Relaxed surfaces of Hg3I14Sn6Br2Cl8Ga2 (P-1)

Miller indices refer to the conventional cell with roughly a = 7.5 Å, b = 7.7 Å, c = 24.9 Å, alpha = 88.0°, beta = 94.7°, gamma = 119.4°. A slab's termination, or an adsorbate's site, needn't be the most stable one. Unless it was free, the lattice is the bulk crystal's, which may come from another functional.

A (001) slab (2 Br, 8 Cl, 2 Ga, 3 Hg, 14 I and 6 Sn atoms), relaxed in r2SCAN+rVV10:
35
Lattice="7.5296 0 0 -3.8007 6.6697 0 0 0 36.5723" pbc="T T F"
Cl 1.724 0.363 6.826
Cl 4.878 2.166 6.842
Cl 1.751 4.012 6.933
Ga 2.782 2.167 7.252
I 6.576 0.029 9.474
I -1.059 4.382 9.467
Cl 2.777 2.123 9.705
Sn 0.191 2.208 11.324
Sn 3.969 4.453 11.301
Sn 0.238 6.551 11.332
Br 1.393 4.571 13.003
I 5.312 2.188 13.209
I -2.375 6.511 13.21
I -0.035 2.146 16.436
I 3.609 4.341 16.416
I -0.106 6.572 16.42
Hg -1.935 4.338 18.18
Hg 1.785 6.575 18.286
Hg 1.777 2.143 18.393
I -0.124 4.335 20.136
I 3.762 2.139 20.157
I 3.677 6.578 20.152
I 2.06 4.293 23.364
I -1.584 6.639 23.363
Br 5.979 1.909 23.569
Sn -0.349 4.273 25.249
Sn 3.333 6.599 25.24
Sn 3.403 2.027 25.271
Cl 4.594 4.358 26.867
I 0.901 2.098 27.105
I 0.796 6.452 27.098
Ga 4.589 4.313 29.32
Cl 5.621 2.469 29.639
Cl 2.494 4.315 29.73
Cl -1.882 6.118 29.746

A (01-1) slab (4 Br, 16 Cl, 4 Ga, 6 Hg, 28 I and 12 Sn atoms), relaxed in r2SCAN+rVV10 with the first 24 atoms held:
70
Lattice="7.5296 0 0 -1.7854 25.6656 0 0 0 26.8327" pbc="T T F"
I 3.316 4.746 11.389
Ga 4.776 14.162 11.716
Cl 2.686 13.741 11.795
Sn 5.961 6.506 11.868
I 3.95 23.313 11.877
Hg 1.906 24.932 12.311
Cl 4.778 16.511 12.421
I 0.944 8.222 12.501
Sn -0.155 18.037 12.689
I 1.912 1.174 12.819
Cl 6.004 13.326 13.246
I 2.258 19.819 13.175
Cl 3.469 10.631 13.587
I 7.215 4.138 13.657
I 0.032 22.783 14.013
Sn 2.099 5.92 14.144
I 0.999 15.735 14.332
Cl 4.695 7.446 14.412
Hg 5.781 24.691 14.521
I 5.523 0.644 14.956
Cl 6.787 10.215 15.037
Sn 3.512 17.451 14.965
Ga 4.697 9.795 15.116
I 6.157 19.211 15.444
I 3.582 6.335 7.125
I 3.914 24.748 7.31
Cl 5.871 11.14 7.597
I 4.759 17.471 7.722
Sn 5.886 8.177 7.82
Cl 1.458 12.958 7.811
Hg 3.761 0.685 8.103
Cl 1.229 9.382 8.103
I 1.752 2.381 8.213
Sn -0.12 19.001 8.275
Ga 0.272 11.417 8.668
I 2.425 20.873 8.806
Br 7.036 5.845 9.208
I 0.134 23.933 9.58
Sn 2.218 7.158 9.728
Cl 5.627 14.296 9.759
I 1.03 16.807 9.916
Hg 7.492 0.031 9.97
Sn 3.658 18.628 10.198
I 4.675 9.021 10.401
Br -1.239 20.205 10.431
I 5.617 1.824 10.566
Cl 0.085 11.335 10.792
Cl 1.859 12.622 16.041
I 3.857 22.133 16.266
Br 3.182 3.752 16.402
I 4.798 14.936 16.431
Sn 5.815 5.329 16.635
I 0.913 7.15 16.917
Hg 1.982 23.926 16.863
Cl 3.846 9.661 17.074
Sn -0.275 16.799 17.105
I 1.81 0.024 17.253
Br 2.437 18.112 17.624
I 7.048 3.084 18.026
Ga 1.672 12.539 18.164
Sn 2.064 4.956 18.558
I 0.191 21.576 18.62
Cl 0.715 14.575 18.73
Hg 5.713 23.272 18.73
Cl 0.485 10.999 19.022
Sn 3.587 15.78 19.012
I 4.714 6.486 19.111
Cl 3.602 12.817 19.236
I 3.774 24.875 19.523
I 5.891 17.622 19.708

A (-111) slab (4 Br, 16 Cl, 4 Ga, 6 Hg, 28 I and 12 Sn atoms), relaxed in r2SCAN+rVV10 with the first 26 atoms held:
70
Lattice="7.6413 0 0 2.6435 25.2926 0 0 0 27.6952" pbc="T T F"
I 9.497 22.352 11.542
I 4.899 0.847 11.891
Ga 3.386 9.94 12.039
Cl 5.462 10.397 12.198
Br 4.634 19.157 12.255
Cl 3.456 7.529 12.48
Sn 2.003 17.546 12.63
Hg 2.722 24.592 12.683
Sn 0.803 6.078 12.884
I 7.18 15.787 13.035
I 6.075 4.232 13.251
Cl 2.116 10.538 13.65
I 5.539 22.723 13.587
Cl 4.494 13.475 14.045
I 1.071 1.291 14.109
I 8.176 19.782 14.444
I 7.072 8.227 14.66
Sn 5.808 17.936 14.811
Hg 6.532 24.715 15.013
Sn 4.607 6.468 15.066
Cl 3.155 16.485 15.216
Br 1.977 4.857 15.44
Cl 8.79 13.617 15.497
Ga 3.225 14.074 15.656
I 9.353 23.167 15.804
I 4.755 1.661 16.153
I 9.55 21.597 6.923
I 4.552 18.069 7.837
I 3.525 6.737 7.926
Cl 2.152 13.254 8.031
Cl 6.624 11.527 8.24
Sn 2.174 16.228 8.409
Sn 0.907 5.212 8.488
Hg 3.007 23.298 8.57
Cl 7.039 15.04 8.9
Br 6.071 3.598 9.051
Ga 7.933 12.905 9.193
I 5.796 21.883 9.264
I 1.093 0.345 9.629
I 8.616 18.706 9.946
Cl 2.61 9.984 10.046
I 7.435 7.428 10.118
Sn 4.796 5.598 10.356
Sn 5.819 17.179 10.462
I 2.106 3.831 10.806
Hg 6.604 23.92 10.755
I 3.354 15.22 10.925
Cl 8.223 12.725 11.298
Cl 6.029 11.289 16.398
I 3.257 8.793 16.77
Hg 7.648 0.094 16.941
I 4.505 20.183 16.889
Sn 0.792 6.834 17.233
Sn 9.456 18.416 17.34
Cl 4.001 14.029 17.649
I 6.817 16.586 17.577
I 5.636 5.308 17.749
I 5.517 23.669 18.066
I 0.814 2.13 18.431
Ga 6.319 11.109 18.502
Br 8.181 20.416 18.644
Cl 7.212 8.973 18.795
Hg 3.603 0.716 19.125
Sn 5.703 18.802 19.207
Sn 4.436 7.786 19.286
Cl 7.628 12.487 19.455
Cl 4.459 10.76 19.664
I 3.086 17.277 19.769
I 2.059 5.945 19.858
I 4.701 2.416 20.772

A (10-2) slab (4 Br, 16 Cl, 4 Ga, 6 Hg, 28 I and 12 Sn atoms), relaxed in r2SCAN+rVV10 with the first 25 atoms held:
70
Lattice="7.6766 0 0 1.101 27.2815 0 0 0 27.2493" pbc="T T F"
Sn 1.911 18.74 11.447
Cl 4.387 8.106 11.647
Hg 4.944 26.506 11.734
Cl 5.182 11.489 12.149
I 4.47 17.163 12.233
Sn 6.941 6.686 12.295
I 3.135 21.296 12.508
I 2.826 1.486 12.649
Cl 6.991 14.609 12.847
Br 1.582 5.184 12.946
I 2.037 24.921 13.089
Sn 5.79 19.669 13.376
I 0.477 9.309 13.497
Hg 0 0 13.829
I 8.3 17.973 14.16
Sn 2.987 7.613 14.281
I 6.74 2.36 14.568
Br 7.196 22.098 14.711
Cl 1.786 12.672 14.81
I 5.952 25.795 15.009
I 5.642 5.986 15.149
I 4.308 10.119 15.424
Sn 1.836 20.596 15.362
Cl 3.595 15.793 15.508
Hg 3.834 0.775 15.923
I 5.755 22.178 6.917
I 4.292 6.525 7.523
Hg 4.691 24.274 8.055
Sn 6.737 4.774 8.198
I 3.944 26.781 8.547
I 1.815 3.225 8.899
Cl 5.813 10.073 8.934
Br 3.138 19.141 8.877
I 1.882 22.987 8.946
I 0.344 7.21 9.204
Sn 5.454 17.66 9.44
Cl 5.182 14.771 9.638
Cl 0.6 12.99 9.801
Sn 2.951 5.664 10.017
Cl 2.382 10.264 10.015
Hg 8.669 25.238 9.996
Cl 8.113 16.51 10.117
I 6.696 0.424 10.457
Ga 4.448 10.233 10.568
I 6.841 20.303 10.597
Ga 7.126 14.5 10.719
I 5.672 4.01 10.84
I 5.802 24.02 11.204
Cl 4.252 19.18 15.978
Sn 6.925 8.508 16.381
I 3.134 3.16 16.81
I 3.097 23.272 16.777
Ga 1.636 12.838 16.927
I 1.964 6.991 17.142
Ga 4.279 17.073 17.09
I 2.041 26.866 17.223
Cl 0.672 10.813 17.586
Cl 6.352 17.122 17.628
Sn 5.813 21.624 17.629
Hg 0.224 2.116 17.682
Cl 8.117 14.335 17.805
Cl 3.576 12.585 18.012
Sn 3.314 9.7 18.194
I 8.431 20.107 18.467
Cl 2.919 17.188 18.731
I 6.915 24.071 18.737
I 6.867 4.233 18.81
Br 5.647 8.172 18.858
Sn 2.033 22.555 19.432
I 4.458 20.788 20.131

A (001) slab (4 Br, 16 Cl, 4 Ga, 6 Hg, 28 I and 12 Sn atoms), relaxed in r2SCAN+rVV10 with the first 38 atoms held:
70
Lattice="7.5296 0 0 -3.8007 6.6697 0 0 0 61.3814" pbc="T T F"
Hg -1.906 4.34 18.12
Hg 1.785 6.575 18.286
Hg 1.748 2.141 18.453
I 3.792 2.136 20.129
I -0.127 4.337 20.094
I 3.686 6.581 20.125
I 2.1 4.287 23.174
I -1.53 6.635 23.18
Br 5.979 1.95 23.367
Sn -0.313 4.273 25.021
Sn 3.354 6.623 25.004
Sn 3.426 2.033 25.063
Cl 4.62 4.404 26.565
I 0.841 6.451 26.825
I 0.922 2.088 26.889
Ga 4.618 4.325 29.015
Cl 5.48 2.389 29.289
Cl 2.528 4.51 29.402
Cl -1.684 6.018 29.432
Cl 7.112 0.369 31.949
Cl 2.9 1.877 31.98
Cl -0.052 3.997 32.093
Ga 0.81 2.061 32.366
I 4.505 4.298 34.492
I 0.786 6.605 34.557
Cl 0.808 1.982 34.817
Sn 2.002 4.353 36.319
Sn 5.741 2.114 36.361
Sn -1.727 6.433 36.377
Br -0.551 4.436 38.014
I 3.328 2.1 38.207
I 3.158 6.421 38.201
I 5.555 2.049 41.287
I 1.636 4.251 41.253
I -2.059 6.476 41.257
Hg 3.68 4.245 42.929
Hg -0.158 6.481 43.095
Hg -0.195 2.047 43.262
Cl 1.728 0.365 6.829
Cl 4.881 2.166 6.844
Cl 1.753 4.013 6.933
Ga 2.786 2.17 7.253
I 6.579 0.028 9.474
I -1.056 4.385 9.468
Cl 2.783 2.123 9.707
Sn 0.195 2.209 11.322
Sn 3.973 4.454 11.301
Sn 0.243 6.551 11.333
Br 1.395 4.57 13.003
I 5.319 2.189 13.209
I -2.371 6.514 13.209
I -0.018 2.138 16.445
I 3.598 4.346 16.399
I -0.1 6.577 16.411
I -2.084 4.249 44.937
I 1.83 2.04 44.982
I 1.727 6.48 44.97
I 0.109 4.197 48.173
I -3.532 6.542 48.173
Br 4.033 1.817 48.379
Sn 1.385 6.505 50.048
Sn 1.455 1.933 50.08
Sn -2.297 4.178 50.06
Cl 2.645 4.263 51.674
I -1.045 2.002 51.914
I -1.151 6.358 51.908
Ga 2.642 4.217 54.128
Cl 3.675 2.373 54.448
Cl 0.547 4.22 54.538
Cl 3.7 6.021 54.552
